Relaxed structures from a DFT study of an O vacancy in a stack of amorphous SiO2 between Ru(0001) electrodes with 1.1 more O per nm²

They can include metastable forms and reference structures, such as a clean host or a free molecule. Learned potentials proposed many of the starting structures, and made any amorphous part.

A periodic cell (O73Ru75Si36), relaxed in r2SCAN:
184
Lattice="9.7515 0 0 0.3751 9.7442 0 0.5397 -0.2174 29.5115" pbc="T T T"
Ru 2.282 1.161 0.02
Ru 4.934 1.826 0.011
Ru 0.41 3.119 0.024
Ru 3.097 3.765 0.049
Ru 8.338 5.018 0.01
Ru 3.789 6.288 0.027
Ru 9.457 0.456 0.069
Ru 7.56 2.461 0.059
Ru 5.709 4.401 0.065
Ru 1.25 5.708 0.056
Ru 6.465 6.959 0.069
Ru 9.091 7.644 0.078
Ru 1.953 8.327 0.095
Ru 4.592 8.882 0.056
Ru 7.214 9.568 0.069
Ru 1.197 0.073 2.116
Ru 3.822 0.708 2.085
Ru 6.447 1.366 2.075
Ru 9.084 2.003 2.103
Ru 1.946 2.666 2.067
Ru 4.573 3.302 2.084
Ru 7.202 3.963 2.099
Ru 9.827 4.606 2.105
Ru 2.707 5.253 2.126
Ru 5.33 5.908 2.091
Ru 7.944 6.559 2.105
Ru 0.793 7.185 2.14
Ru 3.471 7.848 2.128
Ru 6.088 8.5 2.117
Ru 8.716 9.149 2.115
Ru 9.459 0.503 4.25
Ru 2.345 1.154 4.247
Ru 4.966 1.789 4.243
Ru 7.584 2.44 4.25
Ru 0.465 3.087 4.26
Ru 3.086 3.734 4.252
Ru 5.714 4.392 4.256
Ru 8.34 5.045 4.256
Ru 1.217 5.678 4.256
Ru 3.849 6.335 4.256
Ru 6.463 6.984 4.27
Ru 9.085 7.632 4.273
Ru 1.963 8.284 4.253
Ru 4.594 8.941 4.256
Ru 7.202 9.588 4.252
Ru 1.209 0.048 6.389
Ru 3.837 0.702 6.399
Ru 6.462 1.349 6.415
Ru 9.094 2.002 6.394
Ru 1.96 2.647 6.402
Ru 4.591 3.302 6.405
Ru 7.204 3.944 6.384
Ru 9.841 4.595 6.389
Ru 2.724 5.246 6.416
Ru 5.342 5.903 6.407
Ru 7.949 6.547 6.419
Ru 0.846 7.198 6.368
Ru 3.467 7.85 6.391
Ru 6.089 8.487 6.414
Ru 8.711 9.164 6.36
Ru 7.572 2.4 8.446
Ru 8.366 4.974 8.446
Ru 9.156 7.654 8.448
Ru 9.476 0.477 8.45
Ru 2.34 1.121 8.458
Ru 4.968 1.792 8.455
Ru 0.503 3.074 8.455
Ru 3.093 3.733 8.458
Ru 5.685 4.346 8.456
Ru 1.255 5.671 8.45
Ru 3.825 6.33 8.456
Ru 1.972 8.297 8.459
Ru 4.574 8.944 8.458
Ru 7.207 9.604 8.457
Ru 6.467 7.016 8.563
O 8.547 5.013 10.442
Si 8.44 6.647 10.507
O 6.885 7.142 10.604
O 9.356 7.084 11.83
O 5.311 9.155 12.42
O 2.481 0.828 12.837
O 4.03 6.692 13.007
Si 4.07 0.605 13.108
O 1.612 5.707 13.121
Si 0.533 6.953 13.083
O 1.441 8.309 13.285
Si 4.928 7.927 13.45
O 4.861 1.86 13.69
Si 3.046 5.696 13.871
Si 2.262 9.474 13.936
O 3.844 4.297 14.075
O 3.894 9.042 14.312
O 9.323 6.913 14.393
O 6.049 7.498 14.491
O 8.019 4.44 14.626
O 0.513 2.769 14.717
Si 4.333 2.951 14.828
O 1.263 0.381 15.259
Si 8.649 5.829 15.34
O 2.754 6.344 15.333
O 3.055 2.218 15.456
Si 9.093 3.565 15.498
Si 1.508 1.939 15.704
O 5.407 3.11 16.021
Si 6.18 7.268 16.109
O 9.757 4.942 16.151
O 7.578 6.517 16.315
O 8.557 2.577 16.691
O 4.96 6.364 16.683
Si 3.346 6.639 16.802
O 6.203 8.724 16.775
O 1.239 2.38 17.238
O 3.171 8.209 17.167
Si 5.64 2.775 17.619
O 6.308 1.307 17.826
Si 9.563 2.655 18.011
O 2.595 5.802 17.971
Si 6.223 9.548 18.169
O 6.614 3.851 18.294
O 4.208 2.848 18.366
O 9.208 4.093 18.68
Si 3.435 8.736 18.69
O 4.355 -0.071 18.762
O 1.792 -0.14 19.091
O 9.592 1.576 19.213
O 7.376 6.078 19.238
O 7.126 8.75 19.226
Si 7.727 4.503 19.258
Si 2.82 6.053 19.592
O 3.724 7.418 19.609
Si 3.662 3.107 19.873
Si 1.2 1.068 19.983
O 2.255 2.31 20.07
O 3.484 4.697 20.116
Si 7.575 7.452 20.077
O 9.152 7.606 20.308
O 1.6 6.382 20.572
O 7.718 3.902 20.756
O 4.796 2.693 20.954
O 0.824 0.417 21.387
Si 10.061 6.857 21.415
O 6.807 7.293 21.49
O 9.377 5.524 22.018
Si 8.476 4.184 22.161
O 3.581 1.052 22.435
Si 4.639 2.276 22.512
O 10.228 7.938 22.602
O 9.382 2.927 22.652
Si 1.264 9.351 22.787
Si 6.687 7.908 22.992
O 7.732 9.175 23.05
O 5.203 8.513 23.149
O 5.961 1.653 23.186
O 2.683 8.748 23.24
O 7.319 4.385 23.25
O 4.108 3.525 23.396
Si 4.034 9.555 23.481
O 0.532 0.744 23.888
Si 6.922 0.66 24.037
Si 9.492 2.151 24.096
O 6.92 6.777 24.123
O 8.045 1.648 24.604
Si 7.037 5.223 24.605
O 3.779 0.525 24.918
Si 4.167 4.133 24.91
O 3.225 5.414 25.085
O 6.279 -0.179 25.244
O 10.086 3.169 25.2
O 5.679 4.612 25.234
O 8.215 5.004 25.67
O 3.618 2.973 25.93
Si 9.611 4.375 26.236
O 0.907 5.616 26.18
Si 3.807 1.417 26.265
O 2.707 7.681 26.31
Si 2.455 6.059 26.377
Si 6.333 9.541 26.829
O 5.263 1.299 27.037
O 2.72 0.597 27.179
O 5.048 8.553 27.212
Si 3.34 8.656 27.486
O 7.682 9.219 27.575
O 9.457 3.767 27.726
O 3.019 5.457 27.781

A periodic cell (O73Ru75Si36), relaxed in r2SCAN:
184
Lattice="9.7515 0 0 0.3751 9.7442 0 0.5397 -0.2174 29.5115" pbc="T T T"
Ru 4.877 1.891 0.046
Ru 8.284 5.082 0.047
Ru 9.403 0.519 0.115
Ru 2.232 1.217 0.057
Ru 7.508 2.527 0.102
Ru 0.346 3.185 0.058
Ru 3.034 3.84 0.082
Ru 5.661 4.467 0.107
Ru 1.197 5.773 0.1
Ru 3.734 6.36 0.081
Ru 6.409 7.026 0.119
Ru 9.04 7.713 0.123
Ru 1.903 8.393 0.138
Ru 4.54 8.948 0.107
Ru 7.162 9.631 0.126
Ru 3.764 0.782 2.125
Ru 6.39 1.436 2.122
Ru 1.892 2.733 2.104
Ru 4.517 3.371 2.123
Ru 7.146 4.03 2.142
Ru 9.769 4.67 2.144
Ru 5.276 5.977 2.143
Ru 7.889 6.623 2.149
Ru 1.142 0.144 2.159
Ru 9.027 2.075 2.152
Ru 2.647 5.32 2.175
Ru 0.738 7.256 2.185
Ru 3.411 7.915 2.172
Ru 6.034 8.569 2.169
Ru 8.657 9.222 2.165
Ru 9.399 0.574 4.297
Ru 2.285 1.228 4.289
Ru 4.905 1.865 4.285
Ru 7.521 2.514 4.305
Ru 0.401 3.167 4.304
Ru 3.028 3.807 4.297
Ru 5.653 4.46 4.303
Ru 8.281 5.112 4.301
Ru 1.147 5.752 4.299
Ru 3.786 6.41 4.302
Ru 6.402 7.056 4.317
Ru 9.028 7.71 4.319
Ru 1.898 8.359 4.297
Ru 4.53 9.018 4.295
Ru 7.149 9.667 4.309
Ru 1.149 0.132 6.433
Ru 3.772 0.784 6.442
Ru 9.025 2.084 6.445
Ru 1.893 2.733 6.443
Ru 7.91 6.608 6.448
Ru 0.783 7.278 6.442
Ru 3.394 7.932 6.443
Ru 6.011 8.581 6.45
Ru 8.656 9.23 6.442
Ru 6.393 1.434 6.471
Ru 4.524 3.378 6.463
Ru 7.151 4.033 6.457
Ru 9.765 4.68 6.458
Ru 2.645 5.331 6.457
Ru 5.262 5.975 6.453
Ru 9.415 0.6 8.49
Ru 2.271 1.231 8.503
Ru 4.886 1.88 8.501
Ru 7.52 2.492 8.503
Ru 0.413 3.16 8.502
Ru 3.002 3.815 8.503
Ru 5.625 4.435 8.513
Ru 1.183 5.77 8.506
Ru 3.747 6.42 8.501
Ru 6.416 7.114 8.5
Ru 9.001 7.746 8.504
Ru 1.909 8.374 8.501
Ru 4.474 9.014 8.502
Ru 7.162 9.672 8.518
Ru 8.232 5.087 8.572
O 7.696 7.925 10.183
O 7.66 5.316 10.52
Si 7.825 6.716 11.322
O 9.367 6.78 11.953
O 5.655 8.905 12.513
O 2.814 0.542 12.712
O 4.535 6.453 12.842
Si 5.957 7.301 12.855
O 1.956 5.697 12.959
Si 0.763 6.829 13.098
O 1.544 8.25 13.148
Si 4.308 0.164 13.339
Si 3.435 5.585 13.69
O 5.031 1.538 13.829
O 4.093 4.097 13.872
Si 2.456 9.344 13.875
O 6.445 7.245 14.409
O 9.679 6.784 14.489
O 3.95 8.947 14.489
O 0.479 2.736 14.644
Si 4.434 2.764 14.747
O 8.101 4.514 14.678
O 1.261 0.346 15.056
O 3.078 6.147 15.179
O 3.043 2.241 15.348
Si 8.847 5.821 15.448
Si 9.116 3.524 15.498
Si 1.515 1.867 15.564
O 5.434 3.013 16.009
Si 6.402 7.241 16.02
O 9.858 4.817 16.239
O 7.837 6.597 16.425
O 6.337 8.744 16.599
O 8.544 2.511 16.653
O 5.185 6.372 16.657
Si 3.553 6.523 16.666
O 1.231 2.22 17.133
O 3.177 8.051 17.072
Si 5.682 2.694 17.592
O 6.368 1.242 17.847
O 2.814 5.636 17.828
Si 9.588 2.522 17.944
Si 6.257 9.467 18.041
O 6.637 3.779 18.292
O 4.254 2.761 18.354
Si 3.465 8.609 18.57
O 4.742 9.571 18.584
O 9.248 3.938 18.683
O 2.205 9.46 19.047
O 9.631 1.435 19.147
O 7.077 8.603 19.123
Si 7.777 4.371 19.255
O 7.451 5.949 19.306
Si 2.872 5.949 19.447
O 3.777 7.313 19.524
Si 3.679 3.022 19.836
Si 1.245 0.944 19.905
O 2.296 2.186 20.015
Si 7.576 7.381 20.038
O 3.449 4.603 20.099
O 1.571 6.329 20.326
O 9.139 7.628 20.284
O 7.766 3.756 20.759
O 4.799 2.641 20.959
Si 10.109 6.806 21.276
O 0.894 0.353 21.352
O 6.811 7.29 21.474
O 9.431 5.47 21.903
Si 8.546 4.131 22.121
O 3.579 1.049 22.504
Si 4.654 2.258 22.515
O 10.338 7.839 22.508
O 9.468 2.913 22.686
Si 1.309 9.281 22.739
Si 6.717 7.881 22.976
O 7.769 9.14 23.092
O 5.969 1.622 23.207
O 7.401 4.367 23.227
O 5.246 8.512 23.198
O 2.717 8.713 23.285
O 4.148 3.523 23.406
Si 4.057 9.535 23.516
O 0.522 0.663 23.853
Si 6.943 0.637 24.047
Si 9.532 2.09 24.096
O 6.956 6.747 24.116
O 8.07 1.629 24.605
Si 7.103 5.192 24.576
Si 4.232 4.122 24.913
O 3.79 0.481 24.979
O 5.754 4.568 25.23
O 3.319 5.421 25.153
O 6.303 -0.162 25.295
O 10.119 3.072 25.259
O 8.278 4.974 25.658
O 3.65 2.974 25.939
Si 9.644 4.311 26.248
O 0.972 5.53 26.222
Si 3.809 1.42 26.286
Si 2.499 6.028 26.421
O 2.706 7.66 26.383
Si 5.954 -0.186 26.863
O 5.252 1.308 27.099
O 2.712 0.621 27.223
O 5.04 8.575 27.28
Si 3.327 8.679 27.52
O 7.661 9.234 27.649
O 9.445 3.771 27.775
O 3.037 5.453 27.862

A periodic cell (O73Ru75Si36), relaxed in HSE06:
184
Lattice="9.7515 0 0 0.3751 9.7442 0 0.5397 -0.2174 29.5115" pbc="T T T"
Ru 2.221 1.206 0.098
Ru 4.862 1.906 0.085
Ru 7.492 2.565 0.147
Ru 0.32 3.223 0.103
Ru 3.012 3.88 0.127
Ru 5.652 4.476 0.149
Ru 8.264 5.069 0.097
Ru 3.684 6.374 0.135
Ru 4.522 8.962 0.145
Ru 9.397 0.512 0.158
Ru 1.2 5.768 0.155
Ru 6.415 7.06 0.155
Ru 9.001 7.754 0.162
Ru 1.897 8.412 0.193
Ru 7.142 9.637 0.183
Ru 3.745 0.804 2.138
Ru 6.372 1.456 2.134
Ru 1.875 2.746 2.111
Ru 4.508 3.39 2.134
Ru 1.132 0.164 2.173
Ru 9.012 2.096 2.17
Ru 7.126 4.049 2.154
Ru 9.751 4.688 2.164
Ru 2.628 5.337 2.195
Ru 5.264 5.998 2.15
Ru 7.877 6.634 2.159
Ru 0.721 7.271 2.194
Ru 3.395 7.931 2.199
Ru 6.021 8.586 2.187
Ru 8.636 9.245 2.178
Ru 9.38 0.599 4.279
Ru 2.275 1.253 4.279
Ru 4.891 1.891 4.268
Ru 7.505 2.533 4.297
Ru 0.39 3.191 4.288
Ru 3.012 3.822 4.272
Ru 5.636 4.484 4.287
Ru 8.271 5.134 4.289
Ru 1.127 5.774 4.297
Ru 3.775 6.429 4.287
Ru 6.389 7.072 4.301
Ru 9.014 7.729 4.297
Ru 1.88 8.374 4.278
Ru 4.519 9.049 4.276
Ru 7.136 9.689 4.295
Ru 1.13 0.153 6.379
Ru 3.764 0.803 6.4
Ru 6.375 1.456 6.428
Ru 9.014 2.105 6.408
Ru 1.875 2.757 6.403
Ru 4.503 3.4 6.426
Ru 7.13 4.057 6.416
Ru 9.742 4.695 6.419
Ru 2.635 5.347 6.419
Ru 5.248 5.998 6.398
Ru 7.896 6.626 6.402
Ru 0.764 7.306 6.401
Ru 3.377 7.954 6.402
Ru 5.99 8.603 6.394
Ru 8.645 9.252 6.394
Ru 9.382 0.637 8.414
Ru 2.258 1.264 8.427
Ru 4.873 1.941 8.426
Ru 7.483 2.507 8.43
Ru 0.416 3.155 8.431
Ru 2.963 3.81 8.418
Ru 5.637 4.429 8.444
Ru 1.2 5.797 8.436
Ru 3.695 6.468 8.423
Ru 6.436 7.157 8.427
Ru 8.943 7.749 8.422
Ru 1.929 8.373 8.424
Ru 4.441 9.012 8.425
Ru 7.177 9.679 8.431
Ru 8.189 5.122 8.487
O 7.692 7.892 10.118
O 7.685 5.291 10.451
Si 7.84 6.686 11.255
O 9.377 6.753 11.906
O 5.649 8.888 12.498
O 2.812 0.515 12.686
O 4.561 6.424 12.837
Si 5.974 7.287 12.829
O 1.981 5.689 12.939
Si 0.765 6.802 13.06
O 1.525 8.233 13.124
Si 4.3 0.142 13.326
Si 3.452 5.569 13.685
O 5.013 1.515 13.834
Si 2.444 9.323 13.844
O 4.11 4.082 13.882
O 9.674 6.723 14.441
O 6.467 7.248 14.382
O 3.931 8.927 14.463
O 0.436 2.692 14.629
O 8.08 4.474 14.675
Si 4.42 2.742 14.755
O 1.251 0.323 15.024
O 3.088 6.129 15.172
O 3.009 2.236 15.314
Si 8.842 5.782 15.418
Si 1.491 1.841 15.54
Si 9.092 3.485 15.496
O 5.398 2.968 16.04
Si 6.422 7.237 15.992
O 9.843 4.779 16.217
O 7.845 6.573 16.392
O 5.194 6.388 16.628
O 6.384 8.731 16.589
O 8.531 2.482 16.66
Si 3.562 6.511 16.657
O 1.214 2.193 17.109
O 3.16 8.028 17.075
Si 5.682 2.662 17.62
O 2.844 5.616 17.825
O 6.377 1.214 17.864
Si 9.587 2.499 17.94
Si 6.276 9.435 18.038
O 6.639 3.747 18.321
O 4.274 2.724 18.411
Si 3.468 8.588 18.566
O 4.756 9.529 18.555
O 9.24 3.911 18.68
O 9.654 1.419 19.148
O 7.078 8.568 19.129
O 2.231 9.455 19.066
Si 7.782 4.344 19.278
O 7.443 5.919 19.348
Si 2.878 5.932 19.442
O 3.776 7.296 19.523
Si 1.261 0.935 19.919
Si 3.685 3.01 19.879
O 2.302 2.179 20.04
O 3.451 4.593 20.109
Si 7.569 7.36 20.064
O 1.57 6.313 20.309
O 9.132 7.601 20.303
O 7.802 3.74 20.787
O 4.78 2.639 21.028
Si 10.125 6.793 21.279
O 0.916 0.351 21.369
O 6.805 7.31 21.503
O 9.463 5.461 21.924
Si 8.569 4.131 22.151
O 10.369 7.836 22.497
O 3.564 1.061 22.596
Si 4.645 2.26 22.584
O 9.478 2.921 22.741
Si 1.319 9.282 22.757
Si 6.705 7.883 23.011
O 7.42 4.385 23.249
O 7.753 9.135 23.154
O 5.952 1.614 23.279
O 5.239 8.518 23.25
O 2.712 8.722 23.344
O 4.154 3.533 23.467
Si 4.052 9.536 23.59
O 0.506 0.657 23.867
Si 6.932 0.629 24.112
Si 9.528 2.083 24.139
O 6.946 6.745 24.143
O 8.067 1.621 24.644
Si 7.119 5.195 24.604
Si 4.256 4.116 24.975
O 3.793 0.456 25.064
O 3.347 5.408 25.24
O 10.105 3.054 25.318
O 5.782 4.562 25.267
O 6.306 -0.155 25.375
O 8.299 4.988 25.681
O 3.69 2.957 25.994
Si 9.643 4.305 26.298
O 0.992 5.504 26.281
Si 3.825 1.407 26.361
Si 2.511 6.017 26.494
O 2.722 7.645 26.453
Si 5.964 -0.191 26.947
O 5.261 1.302 27.188
O 2.723 0.623 27.303
O 5.042 8.581 27.377
Si 3.322 8.672 27.594
O 7.67 9.206 27.718
O 9.418 3.782 27.827
O 3.039 5.446 27.939
